Relaxed surfaces of BaRu2Ga5 (C2/m)

Miller indices refer to the conventional cell with roughly a = 7.1 Å, b = 6.6 Å, c = 7.5 Å, beta = 101.2°. A slab's termination, or an adsorbate's site, needn't be the most stable one. Unless it was free, the lattice is the bulk crystal's, which may come from another functional.

A (001) slab (2 Ba, 10 Ga and 4 Ru atoms), relaxed in RPBE:
16
Lattice="4.9708 0 0 -0.3799 4.9563 0 0 0 28.2535" pbc="T T F"
Ga 1.62 0.797 7.771
Ga 3.92 3.28 7.771
Ru 4.105 0.802 8.119
Ga 4.201 0.713 10.461
Ba 1.459 3.253 10.507
Ru 4.34 0.585 12.838
Ga 1.859 0.721 13.094
Ga 4.014 3.048 13.094
Ga 0.525 1.675 15.159
Ga 2.961 4.305 15.159
Ru 3.015 1.811 15.416
Ba 0.545 4.099 17.746
Ga 3.154 1.683 17.793
Ru 3.25 1.594 20.135
Ga 0.764 1.599 20.483
Ga 3.055 4.072 20.483

A (001) slab with C added as an adsorbate (4 Ba, 1 C, 20 Ga and 8 Ru atoms), relaxed in RPBE with the first 16 atoms held:
33
Lattice="4.591 4.9563 0 -5.3507 4.9563 0 0 0 28.2535" pbc="T T F"
Ga -1.051 3.28 6.521
Ga -3.731 5.753 6.521
Ga 1.24 5.753 6.521
Ga -1.43 8.236 6.521
Ru -0.866 0.802 6.869
Ru -1.246 5.758 6.869
Ga -0.769 0.713 9.211
Ga -1.149 5.669 9.211
Ba -3.512 3.253 9.257
Ba 1.459 3.253 9.257
Ru -0.631 0.585 11.588
Ru -1.011 5.541 11.588
Ga -0.957 3.048 11.844
Ga -3.492 5.677 11.844
Ga 1.479 5.677 11.844
Ga -1.336 8.004 11.844
Ga 0.521 1.738 13.926
Ga -1.953 4.298 13.936
Ga 2.897 4.304 13.926
Ga 0.157 6.575 13.936
Ru -2.342 6.774 14.077
Ru -1.953 1.809 14.175
Ba -4.483 4.152 16.405
Ga -1.911 6.375 16.397
Ga -1.901 1.761 16.553
Ba 0.897 3.774 16.908
Ru -1.831 6.3 18.745
Ru -1.6 1.482 18.934
Ga -1.873 3.892 19.095
Ga 0.568 6.526 19.095
Ga -4.032 6.037 19.625
Ga -1.737 8.515 19.625
C -0.483 0.448 20.023

A (001) slab with O added as an adsorbate (4 Ba, 20 Ga, 1 O and 8 Ru atoms), relaxed in RPBE with the first 16 atoms held:
33
Lattice="4.591 4.9563 0 -5.3507 4.9563 0 0 0 28.2535" pbc="T T F"
Ga -1.051 3.28 6.521
Ga -3.731 5.753 6.521
Ga 1.24 5.753 6.521
Ga -1.43 8.236 6.521
Ru -0.866 0.802 6.869
Ru -1.246 5.758 6.869
Ga -0.769 0.713 9.211
Ga -1.149 5.669 9.211
Ba -3.512 3.253 9.257
Ba 1.459 3.253 9.257
Ru -0.631 0.585 11.588
Ru -1.011 5.541 11.588
Ga -0.957 3.048 11.844
Ga -3.492 5.677 11.844
Ga 1.479 5.677 11.844
Ga -1.336 8.004 11.844
Ga 0.529 1.68 13.944
Ga -2.026 4.295 13.942
Ga 2.954 4.304 13.925
Ga 0.153 6.621 13.914
Ru -2.336 6.771 14.085
Ru -1.945 1.809 14.166
Ga -1.743 1.725 16.537
Ga -2.309 6.479 16.454
Ba 0.625 4.147 16.624
Ba 0.061 8.903 16.64
Ru -2.327 6.287 18.791
Ru 2.702 6.349 18.854
Ga 0.575 1.485 19.142
Ga -1.99 3.858 19.129
O 1.235 4.765 19.164
Ga 2.923 3.738 19.302
Ga 0.084 6.379 19.295

A (001) slab with O added as an adsorbate (4 Ba, 20 Ga, 1 O and 8 Ru atoms), relaxed in RPBE with the first 16 atoms held:
33
Lattice="4.591 4.9563 0 -5.3507 4.9563 0 0 0 28.2535" pbc="T T F"
Ga -1.051 3.28 6.521
Ga -3.731 5.753 6.521
Ga 1.24 5.753 6.521
Ga -1.43 8.236 6.521
Ru -0.866 0.802 6.869
Ru -1.246 5.758 6.869
Ga -0.769 0.713 9.211
Ga -1.149 5.669 9.211
Ba -3.512 3.253 9.257
Ba 1.459 3.253 9.257
Ru -0.631 0.585 11.588
Ru -1.011 5.541 11.588
Ga -0.957 3.048 11.844
Ga -3.492 5.677 11.844
Ga 1.479 5.677 11.844
Ga -1.336 8.004 11.844
Ga 0.528 1.648 13.907
Ga -2.052 4.305 13.936
Ga 2.988 4.304 13.907
Ga 0.142 6.674 13.936
Ru -1.962 1.818 14.097
Ru -2.332 6.765 14.192
Ba 0.626 4.025 16.405
Ga -1.882 1.744 16.46
Ga -2.043 6.499 16.562
Ba -4.538 4.205 16.726
Ru -1.66 1.539 18.787
Ru -1.971 6.433 18.918
Ga -1.82 3.988 19.064
Ga 0.478 6.466 19.062
Ga 0.714 1.643 19.412
Ga 3.011 4.12 19.414
O 2.077 2.68 20.239

A (001) slab (4 Ba, 20 Ga and 8 Ru atoms), relaxed in RPBE with the first 16 atoms held:
32
Lattice="4.591 4.9563 0 -5.3507 4.9563 0 0 0 28.2535" pbc="T T F"
Ga -1.051 3.28 6.521
Ga -3.731 5.753 6.521
Ga 1.24 5.753 6.521
Ga -1.43 8.236 6.521
Ru -0.866 0.802 6.869
Ru -1.246 5.758 6.869
Ga -0.769 0.713 9.211
Ga -1.149 5.669 9.211
Ba -3.512 3.253 9.257
Ba 1.459 3.253 9.257
Ru -0.631 0.585 11.588
Ru -1.011 5.541 11.588
Ga -0.957 3.048 11.844
Ga -3.492 5.677 11.844
Ga 1.479 5.677 11.844
Ga -1.336 8.004 11.844
Ga 0.526 1.673 13.904
Ga -2.007 4.307 13.91
Ga 2.964 4.307 13.905
Ga 0.146 6.628 13.904
Ru -1.953 1.814 14.171
Ru -2.333 6.77 14.174
Ba 0.542 4.089 16.494
Ga 2.763 6.635 16.548
Ba 0.158 9.053 16.489
Ga -2.202 6.634 16.552
Ru -2.121 6.537 18.894
Ru 2.85 6.537 18.89
Ga -1.935 4.058 19.247
Ga 3.04 4.059 19.246
Ga 0.365 6.543 19.244
Ga 0.743 1.584 19.25
